Relaxed structures from a DFT study of F on O's site next to N on O's site in Al2O3 (R-3c)

They can include metastable forms, forms that only their symmetry keeps from distorting, and reference structures, such as a clean host or a free molecule. Many lattices were held, and may come from another functional. Learned potentials proposed many of the starting structures, and made any amorphous part.

A supercell with the defect (32 Al, 1 F, 1 N and 46 O atoms), relaxed in r2SCAN:
80
Lattice="4.7596 8.2438 0 9.5191 0 0 4.7596 -2.7479 -8.6642" pbc="T T T"
Al 9.497 -0.009 -8.445
Al 14.275 0.01 -8.41
Al 11.898 4.118 -8.422
Al 16.675 4.132 -8.426
O 5.678 -1.37 -7.579
O 10.445 -1.36 -7.587
O 7.86 -0.118 -7.581
O 10.197 1.471 -7.636
O 15.023 1.501 -7.58
O 12.862 2.735 -7.601
O 8.058 2.762 -7.574
O 10.243 4.019 -7.602
O 15.018 4.041 -7.606
O 12.628 5.607 -7.581
O 17.391 5.629 -7.576
O 12.63 -0.067 -7.543
Al 11.783 1.417 -6.789
Al 7.161 1.378 -6.739
Al 9.528 5.492 -6.737
Al 14.286 5.525 -6.739
Al 7.137 -1.376 -6.258
Al 14.343 2.829 -6.343
Al 11.916 -1.368 -6.245
Al 9.563 2.751 -6.205
O 4.048 -1.476 -5.406
O 8.793 -1.491 -5.421
O 6.41 0.104 -5.406
O 11.193 0.074 -5.395
F 13.566 1.346 -5.428
O 8.584 1.358 -5.413
O 6.412 2.64 -5.422
N 11.239 2.578 -5.426
O 8.785 4.248 -5.411
O 13.593 4.233 -5.426
O 10.977 5.508 -5.409
O 15.747 5.499 -5.419
Al 9.517 -0.015 -4.574
Al 7.14 4.127 -4.573
Al 11.907 4.081 -4.625
Al 4.822 -0.083 -4.496
Al 7.15 1.371 -4.093
Al 9.529 5.46 -4.089
Al 14.279 5.488 -4.093
Al 11.777 1.415 -4.048
O 3.303 0.032 -3.285
O 7.864 2.862 -3.251
O 5.687 4.12 -3.251
O 12.629 5.372 -3.263
O 8.048 -0.015 -3.247
O 5.495 1.249 -3.249
O 10.193 1.239 -3.199
O 12.653 2.837 -3.229
O 10.438 4.115 -3.224
O 7.87 5.389 -3.247
O 10.244 6.959 -3.225
O 15.001 6.976 -3.246
Al 4.765 2.747 -2.407
Al 9.503 2.754 -2.388
Al 7.138 6.882 -2.418
Al 11.908 6.851 -2.404
Al 4.765 0.009 -1.9
Al 9.505 -0.001 -1.912
Al 7.131 4.129 -1.929
Al 11.902 4.111 -1.948
O 1.654 -0.111 -1.09
O 6.416 -0.11 -1.079
O 4.029 1.48 -1.074
O 8.778 1.492 -1.06
O 6.217 2.744 -1.091
O 10.971 2.747 -1.077
O 4.024 4.007 -1.095
O 8.784 4.008 -1.084
O 6.412 5.609 -1.08
O 11.178 5.606 -1.089
O 8.595 6.877 -1.096
O 13.353 6.868 -1.081
Al 9.524 5.496 -0.279
Al 2.367 1.373 -0.237
Al 7.133 1.382 -0.23
Al 4.749 5.491 -0.23

A supercell with the defect (32 Al, 1 F, 1 N and 46 O atoms), relaxed in HSE06:
80
Lattice="4.7596 8.2438 0 9.5191 0 0 4.7596 -2.7479 -8.6642" pbc="T T T"
Al 9.497 -0.009 -8.444
Al 14.275 0.01 -8.409
Al 11.898 4.119 -8.421
Al 16.676 4.132 -8.425
O 5.678 -1.37 -7.579
O 10.446 -1.36 -7.588
O 7.86 -0.118 -7.581
O 10.196 1.471 -7.636
O 15.023 1.502 -7.581
O 12.864 2.736 -7.601
O 8.059 2.762 -7.574
O 10.244 4.019 -7.6
O 15.019 4.042 -7.606
O 12.627 5.607 -7.581
O 17.392 5.629 -7.575
O 12.63 -0.067 -7.543
Al 11.784 1.418 -6.79
Al 7.162 1.379 -6.741
Al 9.528 5.492 -6.738
Al 14.286 5.526 -6.74
Al 7.137 -1.376 -6.257
Al 14.344 2.831 -6.344
Al 11.916 -1.368 -6.244
Al 9.563 2.751 -6.202
O 4.048 -1.476 -5.406
O 8.793 -1.491 -5.422
O 6.411 0.103 -5.405
O 11.192 0.074 -5.396
F 13.566 1.347 -5.427
O 8.584 1.358 -5.412
O 6.413 2.64 -5.422
N 11.239 2.576 -5.425
O 8.786 4.248 -5.411
O 13.593 4.233 -5.428
O 10.977 5.508 -5.41
O 15.746 5.499 -5.419
Al 9.517 -0.016 -4.575
Al 7.139 4.127 -4.574
Al 11.907 4.081 -4.627
Al 4.823 -0.085 -4.495
Al 7.151 1.371 -4.092
Al 9.529 5.459 -4.088
Al 14.279 5.488 -4.092
Al 11.776 1.415 -4.046
O 3.304 0.033 -3.284
O 7.864 2.863 -3.251
O 5.687 4.12 -3.251
O 12.629 5.371 -3.263
O 8.049 -0.015 -3.246
O 5.496 1.248 -3.248
O 10.192 1.238 -3.199
O 12.653 2.838 -3.229
O 10.438 4.114 -3.225
O 7.869 5.389 -3.247
O 10.244 6.959 -3.226
O 15.001 6.976 -3.247
Al 4.765 2.747 -2.408
Al 9.503 2.754 -2.389
Al 7.138 6.882 -2.419
Al 11.908 6.851 -2.405
Al 4.765 0.01 -1.897
Al 9.505 -0.001 -1.911
Al 7.131 4.129 -1.928
Al 11.902 4.11 -1.948
O 1.654 -0.111 -1.09
O 6.416 -0.111 -1.078
O 4.029 1.481 -1.074
O 8.777 1.492 -1.06
O 6.217 2.744 -1.091
O 10.97 2.747 -1.078
O 4.025 4.006 -1.094
O 8.784 4.008 -1.084
O 6.413 5.61 -1.08
O 11.178 5.606 -1.09
O 8.595 6.878 -1.096
O 13.353 6.867 -1.081
Al 9.525 5.496 -0.282
Al 2.366 1.373 -0.238
Al 7.132 1.382 -0.231
Al 4.749 5.491 -0.231

A supercell with the defect (32 Al, 1 F, 1 N and 46 O atoms), relaxed in PBEsol:
80
Lattice="4.7596 8.2438 0 9.5191 0 0 4.7596 -2.7479 -8.6642" pbc="T T T"
Al 9.497 -0.01 -8.443
Al 14.275 0.01 -8.41
Al 11.898 4.117 -8.419
Al 16.676 4.132 -8.424
O 5.679 -1.37 -7.58
O 10.447 -1.359 -7.587
O 7.859 -0.119 -7.581
O 10.195 1.472 -7.634
O 15.021 1.503 -7.581
O 12.863 2.734 -7.601
O 8.06 2.763 -7.572
O 10.242 4.018 -7.602
O 15.016 4.042 -7.609
O 12.627 5.608 -7.581
O 17.391 5.63 -7.576
O 12.63 -0.069 -7.543
Al 11.786 1.415 -6.788
Al 7.16 1.379 -6.741
Al 9.528 5.491 -6.739
Al 14.285 5.526 -6.742
Al 7.137 -1.375 -6.256
Al 14.34 2.83 -6.341
Al 11.916 -1.37 -6.245
Al 9.563 2.751 -6.204
O 4.048 -1.478 -5.406
O 8.794 -1.491 -5.421
O 6.409 0.106 -5.407
O 11.196 0.075 -5.396
F 13.555 1.345 -5.428
O 8.583 1.358 -5.413
O 6.41 2.638 -5.421
N 11.239 2.579 -5.426
O 8.785 4.248 -5.413
O 13.592 4.235 -5.426
O 10.976 5.51 -5.408
O 15.744 5.498 -5.419
Al 9.519 -0.012 -4.577
Al 7.139 4.126 -4.575
Al 11.905 4.084 -4.625
Al 4.821 -0.085 -4.497
Al 7.15 1.371 -4.091
Al 9.528 5.459 -4.087
Al 14.279 5.489 -4.091
Al 11.782 1.415 -4.047
O 3.305 0.033 -3.284
O 7.863 2.864 -3.252
O 5.688 4.12 -3.251
O 12.628 5.371 -3.263
O 8.05 -0.015 -3.247
O 5.494 1.247 -3.249
O 10.193 1.237 -3.2
O 12.654 2.84 -3.23
O 10.441 4.115 -3.225
O 7.869 5.388 -3.247
O 10.242 6.958 -3.222
O 15 6.977 -3.246
Al 4.767 2.747 -2.409
Al 9.504 2.753 -2.392
Al 7.138 6.882 -2.42
Al 11.908 6.851 -2.406
Al 4.765 0.008 -1.897
Al 9.505 -0.002 -1.91
Al 7.132 4.129 -1.927
Al 11.903 4.11 -1.946
O 1.655 -0.113 -1.091
O 6.418 -0.112 -1.079
O 4.029 1.481 -1.074
O 8.78 1.493 -1.061
O 6.217 2.744 -1.091
O 10.97 2.747 -1.078
O 4.026 4.006 -1.094
O 8.785 4.006 -1.084
O 6.413 5.611 -1.08
O 11.181 5.606 -1.088
O 8.593 6.877 -1.095
O 13.353 6.867 -1.082
Al 9.526 5.496 -0.282
Al 2.367 1.373 -0.239
Al 7.134 1.383 -0.232
Al 4.749 5.491 -0.233

A supercell with the defect (32 Al, 1 F, 1 N and 46 O atoms), relaxed in RPBE:
80
Lattice="4.7596 8.2438 0 9.5191 0 0 4.7596 -2.7479 -8.6642" pbc="T T T"
Al 9.497 -0.01 -8.443
Al 14.275 0.01 -8.409
Al 11.899 4.117 -8.419
Al 16.677 4.132 -8.424
O 5.675 -1.37 -7.58
O 10.443 -1.359 -7.587
O 7.861 -0.115 -7.581
O 10.197 1.468 -7.633
O 15.024 1.499 -7.581
O 12.86 2.734 -7.6
O 8.056 2.763 -7.572
O 10.245 4.021 -7.6
O 15.019 4.046 -7.609
O 12.629 5.604 -7.58
O 17.393 5.626 -7.576
O 12.633 -0.065 -7.543
Al 11.786 1.417 -6.786
Al 7.161 1.379 -6.741
Al 9.528 5.491 -6.739
Al 14.285 5.526 -6.741
Al 7.137 -1.375 -6.256
Al 14.341 2.831 -6.342
Al 11.916 -1.369 -6.245
Al 9.565 2.751 -6.202
O 4.046 -1.474 -5.406
O 8.791 -1.487 -5.421
O 6.407 0.102 -5.407
O 11.193 0.073 -5.396
F 13.554 1.347 -5.427
O 8.587 1.358 -5.413
O 6.408 2.642 -5.421
N 11.237 2.58 -5.426
O 8.783 4.244 -5.412
O 13.59 4.231 -5.426
O 10.98 5.509 -5.409
O 15.748 5.498 -5.419
Al 9.519 -0.013 -4.577
Al 7.138 4.126 -4.575
Al 11.905 4.082 -4.627
Al 4.821 -0.086 -4.495
Al 7.151 1.371 -4.091
Al 9.528 5.458 -4.087
Al 14.279 5.489 -4.091
Al 11.781 1.416 -4.05
O 3.301 0.033 -3.284
O 7.865 2.86 -3.252
O 5.684 4.12 -3.251
O 12.629 5.374 -3.264
O 8.046 -0.015 -3.247
O 10.195 1.241 -3.201
O 5.497 1.251 -3.249
O 12.657 2.836 -3.232
O 10.437 4.114 -3.227
O 7.871 5.392 -3.248
O 10.245 6.953 -3.222
O 15.002 6.974 -3.246
Al 4.767 2.747 -2.409
Al 9.504 2.753 -2.392
Al 7.138 6.883 -2.42
Al 11.909 6.85 -2.406
Al 4.765 0.009 -1.896
Al 9.505 -0.002 -1.91
Al 7.131 4.13 -1.926
Al 11.903 4.11 -1.947
O 1.653 -0.109 -1.09
O 6.417 -0.108 -1.079
O 4.027 1.478 -1.074
O 8.778 1.489 -1.061
O 6.221 2.744 -1.091
O 10.975 2.748 -1.079
O 4.024 4.009 -1.094
O 8.783 4.01 -1.084
O 6.411 5.607 -1.079
O 11.179 5.602 -1.088
O 8.597 6.877 -1.095
O 13.357 6.867 -1.081
Al 9.526 5.496 -0.283
Al 2.367 1.373 -0.239
Al 7.134 1.383 -0.231
Al 4.75 5.491 -0.231
